Relaxed structures: Fm-3m LaS(100) on Fm-3m HfN(100)

5 cells of LaS(100) on 8 of HfN(100), with [031] along [001]; the film is strained by −2.6% and −2.6% in the plane and +1.0% along its normal. The learned potential PET-MAD placed the film on the substrate, for up to three pairs of terminations. DFT then relaxed up to 6 Å on each side of the interface, with the rest of the substrate held and the rest of the film rigid, and the same atoms of each slab alone.

The interface (48 Hf, 20 La, 48 N and 20 S atoms), relaxed in r2SCAN+rVV10:
136
Lattice="6.3839 6.3839 0 -6.3839 6.3839 0 0 0 38.4" pbc="T T F"
N -3.185 3.192 7.563
N 0.007 3.192 7.563
N -6.377 6.384 7.563
N -3.185 6.384 7.563
N 0.007 6.384 7.563
N 3.198 6.384 7.563
N -3.185 9.576 7.563
N 0.007 9.576 7.563
Hf -1.591 1.596 7.765
Hf -4.783 4.788 7.765
Hf -1.591 4.788 7.765
Hf 1.601 4.788 7.765
Hf -4.783 7.98 7.765
Hf -1.591 7.98 7.765
Hf 1.601 7.98 7.765
Hf -1.591 11.172 7.765
N -1.592 1.595 9.903
Hf -3.19 3.191 9.924
Hf 0.002 3.191 9.924
N -4.784 4.787 9.903
N -1.592 4.787 9.903
N 1.6 4.787 9.903
Hf -6.382 6.383 9.924
Hf -3.19 6.383 9.924
Hf 0.002 6.383 9.924
Hf 3.194 6.383 9.924
N -4.784 7.979 9.903
N -1.592 7.979 9.903
N 1.6 7.979 9.903
Hf -3.19 9.575 9.924
Hf 0.002 9.575 9.924
N -1.592 11.171 9.903
N 0 0 12.176
Hf -1.596 1.596 12.176
Hf 1.596 1.596 12.176
N -3.192 3.192 12.176
N 0 3.192 12.176
N 3.192 3.192 12.176
Hf -4.788 4.788 12.176
Hf -1.596 4.788 12.176
Hf 1.596 4.788 12.176
Hf 4.788 4.788 12.176
N -3.192 6.384 12.176
N 0 6.384 12.176
N 3.192 6.384 12.176
Hf -1.596 7.98 12.176
Hf 1.596 7.98 12.176
N 0 9.576 12.176
N 4.787 4.788 14.335
Hf -0.004 0.007 14.441
N -1.599 1.605 14.369
N 1.596 1.596 14.364
N -4.779 4.79 14.369
N -1.596 4.788 14.414
N 1.586 4.786 14.37
Hf 3.184 6.381 14.441
N -1.595 7.971 14.369
N 1.596 7.98 14.364
Hf -3.189 9.568 14.441
Hf 0.007 9.579 14.441
Hf -0.001 3.186 14.457
Hf -3.192 6.39 14.457
Hf 0.006 6.384 14.457
Hf 3.185 9.576 14.457
Hf -1.635 1.64 16.631
Hf 1.595 1.597 16.627
Hf -4.745 4.827 16.631
Hf 1.551 4.751 16.631
Hf 4.787 4.788 16.568
Hf -1.559 7.936 16.631
Hf 1.595 7.979 16.627
Hf -1.597 4.789 16.725
N 3.18 6.371 16.718
N 6.37 6.396 16.718
N -3.18 9.566 16.718
N 0.01 9.589 16.718
N -0.011 3.17 16.801
N -3.183 6.407 16.801
N 0.021 6.374 16.802
N 3.169 9.586 16.801
N 4.787 4.788 18.788
Hf 3.179 6.316 18.822
Hf 6.314 6.396 18.821
Hf -3.125 9.564 18.822
Hf 0.011 9.644 18.822
N 1.594 1.596 18.873
N 1.619 4.711 18.928
N -4.813 4.866 18.927
N -1.52 8.005 18.928
N 1.595 7.98 18.873
N 4.709 7.956 18.927
Hf -0.022 3.132 19.028
N -1.597 4.789 19.042
Hf -3.174 6.445 19.028
Hf 0.059 6.365 19.029
Hf 3.13 9.596 19.026
S -0.175 2.254 21.727
S 0.935 6.217 21.727
S -3.026 7.328 21.726
S 2.245 9.75 21.726
La -1.601 4.79 21.804
La 2.193 3.713 21.893
S 4.783 4.792 21.911
La -5.395 5.872 21.896
La 3.703 7.382 21.894
La -0.522 8.586 21.894
La -0.326 2.249 24.727
La 0.941 6.066 24.726
La -2.876 7.334 24.727
La 2.24 9.9 24.727
S 2.238 3.5 24.796
S -1.601 4.791 24.782
La 4.783 4.791 24.792
S -5.44 6.083 24.797
S 3.491 7.336 24.796
S -0.31 8.63 24.797
S -0.325 2.238 27.724
La 2.23 3.515 27.73
La -1.601 4.791 27.73
S 4.782 4.792 27.724
La -5.431 6.068 27.73
S 0.952 6.068 27.724
S -2.879 7.345 27.724
La 3.506 7.345 27.73
La -0.324 8.622 27.73
S 2.229 9.899 27.724
La -0.324 2.239 30.558
La 4.783 4.793 30.558
La 0.953 6.07 30.558
La -2.877 7.346 30.558
La 2.23 9.9 30.558
S 2.231 3.516 30.82
S -1.6 4.793 30.82
S -5.43 6.069 30.82
S 3.507 7.346 30.82
S -0.323 8.623 30.82

The strained slab of Fm-3m LaS(100) alone (20 La and 20 S atoms), relaxed in r2SCAN+rVV10:
40
Lattice="6.3839 6.3839 0 -6.3839 6.3839 0 0 0 22.4" pbc="T T F"
S -0.323 2.236 6.601
S 4.785 4.789 6.601
S 0.954 6.066 6.601
S -2.876 7.343 6.601
S 2.231 9.897 6.601
La 2.231 3.513 6.877
La -1.599 4.79 6.877
La -5.43 6.066 6.877
La 3.508 7.343 6.877
La -0.323 8.62 6.877
La -0.323 2.235 9.642
La 4.784 4.788 9.642
La 0.954 6.065 9.642
La -2.877 7.342 9.642
La 2.231 9.896 9.643
S 2.231 3.512 9.741
S -1.6 4.788 9.741
S -5.43 6.065 9.741
S 3.508 7.342 9.741
S -0.323 8.619 9.741
S -0.323 2.233 12.664
La 2.231 3.51 12.67
La -1.599 4.787 12.67
S 4.784 4.787 12.664
La -5.43 6.063 12.67
S 0.953 6.064 12.664
S -2.877 7.34 12.664
La 3.508 7.34 12.67
La -0.322 8.617 12.67
S 2.23 9.894 12.664
La -0.322 2.235 15.498
La 4.785 4.788 15.498
La 0.955 6.065 15.498
La -2.876 7.342 15.498
La 2.231 9.895 15.498
S 2.232 3.511 15.76
S -1.598 4.788 15.76
S -5.428 6.064 15.76
S 3.509 7.341 15.76
S -0.321 8.618 15.76
